Relaxed surfaces of Cd5S6ZnHCl (Cmc21)

Miller indices refer to the conventional cell with roughly a = 4.1 Å, b = 46.0 Å, c = 6.6 Å. A slab's termination, or an adsorbate's site, needn't be the most stable one. Unless it was free, the lattice is the bulk crystal's, which may come from another functional.

A (010) slab (10 Cd, 2 Cl, 2 H, 12 S and 2 Zn atoms), relaxed in r2SCAN+rVV10:
28
Lattice="4.0506 0 0 0 6.5771 0 0 0 37.3028" pbc="T T F"
Cl 0 2.823 6.944
H 2.025 6.495 8.113
Cd 2.025 3.041 8.583
S 2.025 0.461 9.344
S 0 3.883 10.109
Zn 0 6.139 10.325
S 0 0.482 12.436
Cd 0 3.032 12.455
Cd 2.025 6.262 13.729
S 2.025 3.742 13.792
S 2.025 0.458 16.127
Cd 2.025 2.983 16.193
Cd 0 6.268 17.417
S 0 3.745 17.484
S 0 0.457 19.819
Cd 0 2.979 19.886
Cd 2.025 6.271 21.11
S 2.025 3.747 21.175
S 2.025 0.454 23.511
Cd 2.025 2.973 23.574
Cd 0 6.321 24.847
S 0 3.771 24.866
Zn 0 2.85 26.978
S 0 0.594 27.194
S 2.025 3.75 27.959
Cd 2.025 6.329 28.72
H 2.025 3.206 29.19
Cl 0 6.112 30.359

A (010) slab (10 Cd, 2 Cl, 2 H, 12 S and 2 Zn atoms), relaxed in r2SCAN+rVV10:
28
Lattice="4.0506 0 0 0 6.5771 0 0 0 37.7632" pbc="T T F"
Cl 0 4.649 7.113
H 0 6.409 8.302
Cd 0 3.247 9.054
S 0 0.628 9.448
S 2.025 4.03 10.418
Zn 2.025 6.336 10.458
S 2.025 0.582 12.626
Cd 2.025 3.116 12.75
Cd 0 6.376 13.921
S 0 3.856 14.057
S 0 0.565 16.33
Cd 0 3.086 16.455
Cd 2.025 6.376 17.62
S 2.025 3.855 17.739
S 2.025 0.567 20.024
Cd 2.025 3.088 20.143
Cd 0 6.375 21.308
S 0 3.854 21.433
S 0 0.568 23.706
Cd 0 3.087 23.842
Cd 2.025 6.405 25.013
S 2.025 3.871 25.137
S 2.025 0.742 27.346
Zn 2.025 3.048 27.305
S 0 3.917 28.315
Cd 0 6.535 28.71
H 0 3.121 29.461
Cl 0 1.36 30.65

A (010) slab (20 Cd, 4 Cl, 4 H, 24 S and 4 Zn atoms), relaxed in r2SCAN+rVV10 with the first 28 atoms held:
56
Lattice="4.0506 0 0 0 6.5771 0 0 0 60.4558" pbc="T T F"
Cd 0 3.009 19.793
S 0 0.504 19.886
S 2.025 3.798 21.034
Cd 2.025 6.303 21.144
Cd 2.025 3 23.396
S 2.025 0.498 23.529
S 0 3.823 24.614
Cd 0 6.342 24.836
Zn 0 2.982 26.76
S 0 0.715 27.168
S 2.025 3.952 27.565
Cd 2.025 6.459 28.547
H 2.025 3.356 28.779
Cl 0 5.133 30.113
Cl 2.025 1.845 30.343
H 0 0.068 31.676
Cd 0 3.17 31.909
S 0 0.663 32.891
S 2.025 4.003 33.288
Zn 2.025 6.27 33.696
Cd 2.025 3.054 35.62
S 2.025 0.535 35.842
S 0 3.787 36.926
Cd 0 6.289 37.059
Cd 0 3.015 39.312
S 0 0.509 39.422
S 2.025 3.792 40.57
Cd 2.025 6.298 40.663
Cl 0 2.87 6.935
H 2.025 6.57 8.131
Cd 2.025 3.104 8.572
S 2.025 0.537 9.362
S 0 3.962 10.09
Zn 0 6.214 10.341
Cd 0 3.093 12.426
S 0 0.545 12.457
S 2.025 3.807 13.756
Cd 2.025 6.327 13.756
Cd 2.025 3.037 16.145
S 2.025 0.514 16.161
S 0 3.813 17.418
Cd 0 6.337 17.469
S 2.025 0.524 43.037
Cd 2.025 3.048 42.987
S 0 3.803 44.295
Cd 0 6.326 44.311
S 0 0.518 46.699
Cd 0 3.039 46.699
S 2.025 3.833 47.999
Cd 2.025 6.382 48.029
Zn 2.025 2.925 50.115
S 2.025 0.674 50.365
S 0 3.826 51.094
Cd 0 6.393 51.884
H 0 3.281 52.325
Cl 2.025 6.159 53.52
